Relaxed structures from a DFT study of gaseous SbH; name: antimony monohydride

They can include metastable forms and fragments. An ion may have rearranged or come apart. Learned potentials proposed many of the starting structures.

The neutral form of SbH (1 H and 1 Sb atoms, triplet), relaxed in ωB97X-D3(BJ):
2
pbc="F F F"
Sb 0.762 0.343 -0.175
H -0.762 -0.343 0.175

The cation of SbH (1 H and 1 Sb atoms, charge +1, doublet), relaxed in ωB97X-D3(BJ):
2
pbc="F F F"
Sb 0.75 0.358 -0.184
H -0.75 -0.358 0.184

The anion of SbH (1 H and 1 Sb atoms, charge -1, doublet), relaxed in ωB97X-D3(BJ):
2
pbc="F F F"
Sb 0.76 0.363 -0.186
H -0.76 -0.363 0.186
